Relaxed structures from a DFT study of interstitial C at the I2 stacking fault on (0001) in Re (P63/mmc)

They can include metastable forms and reference structures, such as a clean host or a free molecule. Learned potentials proposed many of the starting structures, and made any amorphous part.

A guest at one site (CRe144), relaxed in r2SCAN:
145
Lattice="8.2762 -4.7783 0 0 9.5565 0 -1.3794 -0.7964 26.7764" pbc="T T T"
Re 6.896 -3.985 2.22
Re 2.758 -1.595 2.219
Re 5.517 -1.595 2.213
Re 1.376 0.794 2.218
Re 4.136 0.795 2.215
Re 6.895 0.795 2.215
Re -0.002 3.185 2.219
Re 2.757 3.184 2.215
Re 5.515 3.184 2.216
Re 1.378 5.574 2.213
Re 4.136 5.573 2.215
Re -0.003 7.964 2.22
Re 5.52 0 4.446
Re 2.76 4.78 4.446
Re 4.14 -2.387 4.451
Re 6.898 -2.39 4.451
Re 0.002 0.001 4.454
Re 2.761 0.003 4.451
Re 1.383 2.389 4.451
Re 4.14 2.39 4.45
Re 6.899 2.389 4.451
Re 0.003 4.779 4.451
Re 5.519 4.779 4.451
Re 1.38 7.168 4.451
Re 6.89 -3.98 6.685
Re 2.758 -1.595 6.669
Re 5.512 -1.592 6.665
Re 1.383 0.798 6.687
Re 4.14 0.799 6.663
Re 6.895 0.791 6.663
Re -0.002 3.185 6.669
Re 2.762 3.186 6.663
Re 5.516 3.184 6.671
Re 1.377 5.569 6.665
Re 4.133 5.575 6.663
Re -0.001 7.956 6.685
Re 4.156 -2.397 8.912
Re 6.907 -2.37 8.895
Re 0.001 0 8.873
Re 2.773 -0.014 8.893
Re 5.52 0.001 8.912
Re 1.375 2.408 8.893
Re 4.125 2.381 8.911
Re 6.879 2.388 8.893
Re 0.002 4.797 8.912
Re 2.761 4.779 8.912
Re 5.507 4.763 8.893
Re 1.402 7.166 8.895
Re 6.827 -3.946 11.066
Re 2.783 -1.607 11.14
Re 1.447 0.835 11.064
Re 0 3.213 11.14
Re 5.493 3.171 11.139
Re -0.003 7.885 11.066
Re 5.51 -1.586 11.151
Re 4.149 0.798 11.153
Re 6.893 0.783 11.154
Re 2.766 3.194 11.153
Re 1.382 5.564 11.151
Re 4.125 5.577 11.154
C 0 0 12.267
Re 5.494 -3.172 13.395
Re 4.151 -0.8 13.381
Re 6.895 -0.786 13.384
Re 2.783 1.607 13.396
Re 5.511 1.584 13.382
Re 1.383 3.994 13.381
Re 4.127 3.98 13.382
Re 0 6.343 13.395
Re 2.767 6.363 13.384
Re 1.449 -0.833 13.469
Re 0.004 1.671 13.469
Re 6.829 3.943 13.471
Re 4.12 -2.382 15.622
Re 6.875 -2.389 15.64
Re 2.769 0.015 15.641
Re 5.515 -0.001 15.623
Re 1.398 2.39 15.641
Re 4.152 2.396 15.624
Re 6.902 2.37 15.642
Re -0.002 4.759 15.622
Re 2.757 4.776 15.623
Re 5.503 4.792 15.642
Re 1.369 7.148 15.64
Re -0.001 -0.001 15.662
Re 1.386 -0.799 17.85
Re 0.001 1.599 17.85
Re 6.893 3.979 17.848
Re 5.518 -3.184 17.865
Re 4.143 -0.798 17.872
Re 6.899 -0.791 17.87
Re 2.76 1.593 17.864
Re 5.514 1.592 17.872
Re 1.381 3.987 17.872
Re 4.136 3.979 17.872
Re 0.002 6.371 17.865
Re 2.765 6.37 17.87
Re 4.136 -2.392 20.084
Re 6.897 -2.39 20.083
Re -0.002 -0.001 20.081
Re 2.758 -0.002 20.083
Re 5.516 -0.003 20.088
Re 1.378 2.388 20.083
Re 4.137 2.388 20.084
Re 6.893 2.389 20.084
Re -0.003 4.777 20.084
Re 2.756 4.778 20.088
Re 5.516 4.775 20.084
Re 1.379 7.167 20.083
Re 5.518 -3.184 22.316
Re 1.38 -0.794 22.314
Re 4.14 -0.795 22.32
Re 6.899 -0.797 22.322
Re 0.003 1.592 22.314
Re 2.761 1.594 22.318
Re 5.52 1.594 22.319
Re 1.382 3.982 22.32
Re 4.14 3.983 22.319
Re 6.9 3.983 22.317
Re 0.002 6.371 22.316
Re 2.76 6.372 22.322
Re 4.136 -2.392 24.54
Re 6.895 -2.392 24.538
Re -0.002 -0.002 24.545
Re 2.755 -0.002 24.538
Re 5.514 -0.002 24.538
Re 1.376 2.387 24.538
Re 4.136 2.387 24.54
Re 6.894 2.387 24.538
Re -0.003 4.777 24.54
Re 2.756 4.776 24.538
Re 5.515 4.776 24.538
Re 1.376 7.167 24.538
Re 2.761 -3.183 26.771
Re 5.521 -3.185 26.773
Re -1.377 -0.796 26.766
Re 1.382 -0.795 26.773
Re 4.141 -0.795 26.773
Re 0.003 1.594 26.773
Re 2.761 1.594 26.771
Re 5.521 1.595 26.773
Re -1.376 3.982 26.771
Re 1.383 3.983 26.773
Re 4.142 3.983 26.773
Re 0.002 6.373 26.773

A guest at one site (CRe144), relaxed in r2SCAN:
145
Lattice="8.2762 -4.7783 0 0 9.5565 0 -1.3794 -0.7964 26.7764" pbc="T T T"
Re 6.896 -3.983 2.221
Re 2.756 -1.593 2.226
Re 5.514 -1.594 2.22
Re 1.378 0.795 2.227
Re 4.136 0.796 2.227
Re 6.894 0.795 2.22
Re -0.001 3.183 2.226
Re 2.757 3.184 2.227
Re 5.515 3.184 2.227
Re 1.377 5.572 2.22
Re 4.136 5.573 2.22
Re -0.001 7.963 2.221
Re 4.141 -2.393 4.436
Re 6.895 -2.387 4.435
Re 0.007 0.004 4.44
Re 2.761 0 4.436
Re 5.515 0.004 4.439
Re 1.381 2.391 4.436
Re 4.139 2.39 4.438
Re 6.903 2.392 4.435
Re -0.001 4.783 4.436
Re 2.761 4.773 4.439
Re 5.523 4.782 4.435
Re 1.381 7.164 4.435
Re 6.893 -3.98 6.68
Re 2.758 -1.601 6.667
Re 5.515 -1.598 6.68
Re 1.367 0.789 6.703
Re 4.148 0.789 6.704
Re 6.898 0.799 6.681
Re -0.007 3.188 6.667
Re 2.757 3.197 6.704
Re 5.522 3.188 6.665
Re 1.374 5.575 6.68
Re 4.141 5.574 6.681
Re 0 7.959 6.68
Re 4.14 -2.401 8.896
Re 6.886 -2.381 8.896
Re 2.759 -0.086 8.854
Re -0.017 -0.01 8.889
Re 5.538 -0.01 8.889
Re 1.305 2.432 8.854
Re 4.215 2.434 8.852
Re 6.911 2.397 8.896
Re -0.009 4.786 8.896
Re 2.76 4.801 8.889
Re 5.531 4.786 8.896
Re 1.381 7.154 8.896
C 2.76 1.593 10.048
Re 6.885 -3.981 11.156
Re 2.759 -1.619 11.166
Re 5.521 -1.602 11.158
Re 1.302 0.751 11.202
Re 4.214 0.753 11.203
Re 6.907 0.797 11.156
Re -0.022 3.198 11.166
Re 5.539 3.198 11.169
Re 2.759 3.273 11.203
Re 1.373 5.583 11.158
Re 4.144 5.583 11.156
Re -0.005 7.953 11.156
Re 5.517 -3.185 13.376
Re 1.381 -0.81 13.394
Re 4.136 -0.81 13.395
Re 6.885 -0.789 13.37
Re -0.011 1.601 13.394
Re 2.762 1.594 13.417
Re 5.532 1.602 13.397
Re 1.366 3.987 13.395
Re 4.153 3.989 13.397
Re 6.911 3.99 13.369
Re 0.001 6.371 13.376
Re 2.759 6.357 13.37
Re 4.134 -2.394 15.639
Re 6.893 -2.388 15.638
Re 0.002 0.001 15.633
Re 2.757 0 15.631
Re 5.512 0 15.63
Re 1.379 2.387 15.631
Re 4.136 2.388 15.631
Re 6.897 2.391 15.637
Re -0.006 4.777 15.639
Re 2.756 4.773 15.63
Re 5.52 4.777 15.637
Re 1.378 7.163 15.638
Re 5.519 -3.184 17.847
Re 1.38 -0.797 17.85
Re 4.141 -0.795 17.849
Re 6.899 -0.796 17.848
Re 0 1.593 17.85
Re 1.382 3.983 17.849
Re 6.898 3.982 17.849
Re 0.002 6.371 17.847
Re 2.76 6.372 17.848
Re 2.76 1.594 17.85
Re 5.521 1.594 17.851
Re 4.141 3.984 17.851
Re 4.135 -2.392 20.084
Re 6.894 -2.389 20.085
Re 0.001 0 20.083
Re 2.757 -0.001 20.082
Re 5.513 0 20.084
Re 1.378 2.388 20.082
Re 4.137 2.388 20.08
Re 6.896 2.389 20.085
Re -0.003 4.777 20.084
Re 2.757 4.774 20.084
Re 5.518 4.777 20.085
Re 1.378 7.165 20.085
Re 5.52 -3.184 22.305
Re 1.382 -0.795 22.304
Re 4.14 -0.795 22.305
Re 6.899 -0.794 22.305
Re 0.002 1.594 22.304
Re 2.761 1.594 22.308
Re 5.52 1.595 22.306
Re 1.381 3.983 22.305
Re 4.142 3.983 22.306
Re 6.9 3.984 22.306
Re 0.003 6.372 22.305
Re 2.762 6.371 22.305
Re 4.135 -2.391 24.542
Re 6.894 -2.391 24.54
Re -0.001 -0.001 24.543
Re 2.756 -0.001 24.542
Re 5.514 -0.002 24.54
Re 1.377 2.387 24.542
Re 4.135 2.387 24.541
Re 6.894 2.388 24.542
Re -0.003 4.777 24.542
Re 2.755 4.776 24.54
Re 5.515 4.776 24.542
Re 1.376 7.166 24.54
Re 2.761 -3.185 26.759
Re 5.521 -3.183 26.76
Re -1.376 -0.795 26.759
Re 1.382 -0.795 26.76
Re 4.141 -0.795 26.76
Re 0.003 1.594 26.76
Re 2.762 1.594 26.758
Re 5.521 1.595 26.76
Re -1.377 3.983 26.759
Re 1.382 3.983 26.76
Re 4.142 3.983 26.76
Re 0.004 6.372 26.76

A guest at one site (CRe144), relaxed in r2SCAN:
145
Lattice="8.2762 -4.7783 0 0 9.5565 0 -1.3794 -0.7964 26.7764" pbc="T T T"
Re 6.892 -3.984 2.219
Re 2.756 -1.589 2.226
Re 5.516 -1.597 2.219
Re 1.376 0.795 2.227
Re 4.138 0.794 2.228
Re 6.898 0.795 2.22
Re 0.002 3.182 2.226
Re 2.757 3.187 2.228
Re 5.512 3.182 2.225
Re 1.375 5.576 2.219
Re 4.137 5.576 2.22
Re -0.004 7.96 2.219
Re 4.145 -2.388 4.444
Re 6.897 -2.391 4.444
Re -0.007 -0.004 4.429
Re 2.761 -0.013 4.45
Re 5.531 -0.005 4.429
Re 1.37 2.398 4.45
Re 4.153 2.398 4.45
Re 6.902 2.388 4.445
Re 0.004 4.784 4.444
Re 2.761 4.792 4.429
Re 5.519 4.784 4.445
Re 1.378 7.168 4.444
Re 6.879 -3.987 6.69
Re 2.758 -1.602 6.68
Re 5.53 -1.605 6.691
Re 1.301 0.751 6.659
Re 4.216 0.751 6.658
Re 6.914 0.791 6.69
Re -0.008 3.19 6.68
Re 5.525 3.19 6.681
Re 2.758 3.276 6.658
Re 1.375 5.591 6.691
Re 4.142 5.592 6.69
Re -0.013 7.951 6.69
C 2.76 1.593 7.808
Re 4.143 -2.403 8.911
Re 6.884 -2.382 8.912
Re 2.761 -0.102 8.936
Re -0.009 -0.005 8.916
Re 5.531 -0.005 8.917
Re 1.292 2.442 8.936
Re 4.23 2.442 8.935
Re 6.915 2.396 8.911
Re -0.01 4.79 8.911
Re 2.761 4.792 8.917
Re 5.533 4.79 8.911
Re 1.379 7.152 8.912
Re 6.898 -3.981 11.163
Re 2.757 -1.607 11.184
Re 5.515 -1.591 11.162
Re 1.376 0.794 11.158
Re 4.142 0.794 11.158
Re 6.895 0.798 11.163
Re -0.013 3.191 11.184
Re 2.759 3.19 11.158
Re 5.529 3.192 11.184
Re 1.379 5.572 11.162
Re 4.138 5.572 11.163
Re 0.001 7.965 11.163
Re 5.517 -3.185 13.383
Re 1.375 -0.795 13.385
Re 4.141 -0.795 13.384
Re 6.895 -0.795 13.389
Re -0.001 1.588 13.385
Re 2.759 1.593 13.374
Re 5.518 1.59 13.385
Re 1.382 3.984 13.384
Re 4.136 3.984 13.385
Re 6.898 3.983 13.39
Re 0 6.371 13.383
Re 2.759 6.369 13.389
Re 4.136 -2.391 15.634
Re 6.894 -2.391 15.634
Re -0.003 -0.002 15.636
Re 2.756 -0.001 15.632
Re 5.515 -0.001 15.636
Re 1.378 2.388 15.632
Re 4.134 2.387 15.631
Re 6.894 2.387 15.635
Re -0.002 4.777 15.634
Re 2.757 4.777 15.636
Re 5.515 4.777 15.635
Re 1.376 7.166 15.634
Re 5.518 -3.185 17.849
Re 1.381 -0.796 17.846
Re 4.138 -0.795 17.846
Re 6.898 -0.796 17.847
Re 0.001 1.594 17.846
Re 2.76 1.594 17.847
Re 5.518 1.594 17.848
Re 1.381 3.982 17.846
Re 4.14 3.982 17.848
Re 6.898 3.982 17.848
Re 0.001 6.371 17.849
Re 2.76 6.372 17.847
Re 4.136 -2.391 20.084
Re 6.895 -2.391 20.085
Re -0.002 -0.001 20.083
Re 2.757 -0.001 20.083
Re 5.515 -0.002 20.083
Re 1.378 2.388 20.083
Re 4.136 2.388 20.083
Re 6.895 2.388 20.084
Re -0.003 4.777 20.084
Re 2.756 4.777 20.083
Re 5.515 4.777 20.084
Re 1.377 7.167 20.085
Re 5.52 -3.184 22.306
Re 1.382 -0.795 22.306
Re 4.14 -0.795 22.306
Re 6.899 -0.795 22.305
Re 0.003 1.594 22.306
Re 2.76 1.594 22.305
Re 5.519 1.595 22.307
Re 1.382 3.983 22.306
Re 4.141 3.982 22.307
Re 6.899 3.983 22.306
Re 0.003 6.373 22.306
Re 2.761 6.372 22.305
Re 4.135 -2.391 24.541
Re 6.894 -2.391 24.541
Re -0.004 -0.002 24.544
Re 2.756 -0.001 24.544
Re 5.515 -0.003 24.541
Re 1.377 2.387 24.544
Re 4.135 2.387 24.541
Re 6.893 2.387 24.541
Re -0.003 4.777 24.541
Re 2.755 4.777 24.541
Re 5.514 4.776 24.541
Re 1.376 7.166 24.541
Re 2.761 -3.183 26.761
Re 5.521 -3.183 26.761
Re -1.376 -0.794 26.765
Re 1.382 -0.794 26.765
Re 4.141 -0.794 26.764
Re 0.003 1.594 26.765
Re 2.761 1.594 26.766
Re 5.52 1.594 26.761
Re -1.376 3.983 26.761
Re 1.383 3.983 26.764
Re 4.141 3.983 26.761
Re 0.004 6.373 26.761

A guest at one site (CRe144), relaxed in r2SCAN:
145
Lattice="8.2762 -4.7783 0 0 9.5565 0 -1.3794 -0.7964 26.7764" pbc="T T T"
C 2.758 1.593 1.11
Re 6.879 -3.987 2.233
Re 2.757 -1.608 2.244
Re 5.527 -1.604 2.233
Re 6.91 0.791 2.233
Re -0.014 3.192 2.244
Re 5.528 3.192 2.243
Re 1.374 5.589 2.233
Re 4.14 5.589 2.233
Re -0.013 7.951 2.233
Re 1.303 0.753 2.267
Re 4.21 0.752 2.269
Re 2.756 3.27 2.269
Re 4.144 -2.389 4.462
Re 6.897 -2.39 4.462
Re -0.006 -0.003 4.478
Re 2.761 -0.013 4.451
Re 5.53 -0.004 4.479
Re 1.369 2.398 4.451
Re 4.152 2.398 4.452
Re 6.901 2.389 4.462
Re 0.003 4.783 4.462
Re 2.761 4.791 4.479
Re 5.519 4.783 4.462
Re 1.378 7.168 4.462
Re 6.892 -3.983 6.704
Re 2.758 -1.587 6.696
Re 5.518 -1.596 6.705
Re 1.377 0.796 6.702
Re 4.138 0.795 6.7
Re 6.899 0.796 6.705
Re 0.004 3.182 6.696
Re 2.757 3.187 6.7
Re 5.51 3.182 6.697
Re 1.377 5.577 6.705
Re 4.138 5.577 6.705
Re -0.004 7.961 6.704
Re 4.14 -2.387 8.916
Re 6.9 -2.388 8.915
Re 0.003 0.002 8.911
Re 2.761 0.002 8.91
Re 5.519 0.002 8.911
Re 1.382 2.39 8.91
Re 4.14 2.39 8.909
Re 6.898 2.391 8.915
Re 0.003 4.78 8.916
Re 2.761 4.779 8.911
Re 5.519 4.779 8.915
Re 1.382 7.17 8.915
Re 6.896 -3.982 11.164
Re 2.759 -1.593 11.165
Re 5.517 -1.592 11.163
Re 1.378 0.796 11.162
Re 4.138 0.798 11.163
Re 6.896 0.797 11.163
Re 0 3.186 11.165
Re 2.76 3.185 11.163
Re 5.518 3.186 11.166
Re 1.38 5.574 11.163
Re 4.138 5.574 11.163
Re -0.001 7.964 11.164
Re 5.518 -3.185 13.378
Re 1.379 -0.795 13.378
Re 4.137 -0.795 13.379
Re 6.897 -0.796 13.38
Re 0 1.592 13.378
Re 2.759 1.593 13.378
Re 5.518 1.593 13.379
Re 1.379 3.981 13.379
Re 4.138 3.982 13.379
Re 6.898 3.983 13.381
Re 0 6.372 13.378
Re 2.759 6.371 13.38
Re 4.137 -2.391 15.627
Re 6.895 -2.391 15.628
Re -0.002 -0.001 15.629
Re 2.756 -0.001 15.629
Re 5.515 -0.001 15.629
Re 1.377 2.388 15.629
Re 4.136 2.388 15.628
Re 6.893 2.388 15.629
Re -0.002 4.778 15.627
Re 2.756 4.777 15.629
Re 5.515 4.776 15.629
Re 1.377 7.167 15.628
Re 5.519 -3.184 17.843
Re 1.38 -0.794 17.843
Re 4.139 -0.796 17.84
Re 6.898 -0.796 17.841
Re 0.002 1.593 17.843
Re 2.761 1.594 17.842
Re 5.519 1.594 17.842
Re 1.38 3.983 17.84
Re 4.14 3.983 17.842
Re 6.898 3.983 17.84
Re 0.002 6.372 17.843
Re 2.76 6.372 17.841
Re 4.136 -2.389 20.076
Re 6.895 -2.391 20.081
Re -0.001 -0.001 20.084
Re 2.756 0 20.081
Re 5.515 -0.001 20.076
Re 1.377 2.388 20.081
Re 4.135 2.388 20.082
Re 6.895 2.389 20.076
Re -0.002 4.777 20.076
Re 2.756 4.777 20.076
Re 5.516 4.777 20.076
Re 1.377 7.167 20.081
Re 5.515 -3.184 22.296
Re 1.382 -0.797 22.3
Re 4.135 -0.791 22.304
Re 6.897 -0.791 22.297
Re 0.001 1.595 22.3
Re 2.762 1.595 22.299
Re 5.523 1.595 22.297
Re 1.382 3.977 22.304
Re 4.143 3.986 22.297
Re 6.905 3.987 22.305
Re 0 6.369 22.296
Re 2.763 6.369 22.297
Re 4.133 -2.393 24.538
Re 6.883 -2.385 24.52
Re -0.015 -0.009 24.549
Re 5.516 0.001 24.539
Re 4.143 2.392 24.521
Re 6.894 2.384 24.539
Re -0.006 4.777 24.538
Re 2.758 4.777 24.539
Re 5.512 4.779 24.539
Re 1.376 7.154 24.52
Re 2.768 -0.009 24.55
Re 1.376 2.402 24.55
Re 1.382 -0.883 26.731
Re -0.074 1.639 26.731
Re 2.836 1.638 26.733
Re 5.504 -3.179 26.767
Re 4.153 -0.802 26.757
Re 6.887 -0.784 26.766
Re 5.536 1.599 26.766
Re 1.381 3.998 26.757
Re 4.152 3.995 26.766
Re 6.886 3.976 26.758
Re -0.002 6.356 26.767
Re 2.765 6.357 26.766
